Relaxed crystal structures

TlBO2 (Cmc21), relaxed in r2SCAN+rVV10:
{"group": "Cmc2_1", "cell": {"a": 3.418, "b": 16.016, "c": 4.33}, "sites": [["Tl", "4a", 0, 0.6696, 0.62], ["B", "4a", 0, 0.043, 0.1203], ["O", "4a", 0, 0.0295, 0.4412], ["O", "4a", 0, 0.1211, 0.0191]]}

Li2B3N3Te (P321), relaxed in r2SCAN+rVV10:
{"group": "P321", "cell": {"a": 4.346, "c": 7.765}, "sites": [["Te", "1b", 0, 0, 0.5], ["Li", "2d", "1/3", "2/3", 0.6139], ["B", "3e", 0.3328, 0, 0], ["N", "3e", 0.666, 0, 0]]}

RbAuB4N4 (Pmm2), relaxed in r2SCAN+rVV10:
{"group": "Pmm2", "cell": {"a": 5, "b": 6.645, "c": 4.339}, "sites": [["Rb", "1b", 0, 0.5, 0], ["Au", "1d", 0.5, 0.5, 0.4964], ["B", "1a", 0, 0, 0.3992], ["N", "1a", 0, 0, 0.7331], ["B", "1c", 0.5, 0, 0.4002], ["N", "1c", 0.5, 0, 0.7332], ["B", "2e", 0.2514, 0, 0.8993], ["N", "2e", 0.2495, 0, 0.2322]]}

InBO2 (Cmc21), relaxed in r2SCAN+rVV10:
{"group": "Cmc2_1", "cell": {"a": 3.241, "b": 16.613, "c": 4.303}, "sites": [["In", "4a", 0, 0.6778, 0.67], ["B", "4a", 0, 0.0399, 0.0755], ["O", "4a", 0, 0.0295, 0.3963], ["O", "4a", 0, 0.1152, -0.0362]]}

Tl2B3N3S (P321), relaxed in r2SCAN+rVV10:
{"group": "P321", "cell": {"a": 4.315, "c": 10.127}, "sites": [["S", "1b", 0, 0, 0.5], ["Tl", "2d", "1/3", "2/3", 0.6583], ["B", "3e", 0.3333, 0, 0], ["N", "3e", 0.6667, 0, 0]]}

Na2B3N3S (P321), relaxed in r2SCAN+rVV10:
{"group": "P321", "cell": {"a": 4.338, "c": 7.714}, "sites": [["S", "1b", 0, 0, 0.5], ["Na", "2d", "1/3", "2/3", 0.6271], ["B", "3e", 0.3326, 0, 0], ["N", "3e", 0.6658, 0, 0]]}

Na2B3N3Se (P321), relaxed in r2SCAN+rVV10:
{"group": "P321", "cell": {"a": 4.354, "c": 7.958}, "sites": [["Se", "1b", 0, 0, 0.5], ["Na", "2d", "1/3", "2/3", 0.6376], ["B", "3e", 0.3326, 0, 0], ["N", "3e", 0.6658, 0, 0]]}

K2B3ON3 (P321), relaxed in r2SCAN+rVV10:
{"group": "P321", "cell": {"a": 4.316, "c": 8.145}, "sites": [["O", "1b", 0, 0, 0.5], ["K", "2d", "1/3", "2/3", 0.6229], ["B", "3e", 0.3328, 0, 0], ["N", "3e", 0.6661, 0, 0]]}

Na2B3N3S (P321), relaxed in r2SCAN+rVV10:
{"group": "P321", "cell": {"a": 4.338, "c": 7.784}, "sites": [["S", "1b", 0, 0, 0.5], ["Na", "2d", "1/3", "2/3", 0.626], ["B", "3e", 0.3319, 0, 0], ["N", "1a", 0, 0, 0], ["N", "2d", "1/3", "2/3", -0.0061]]}
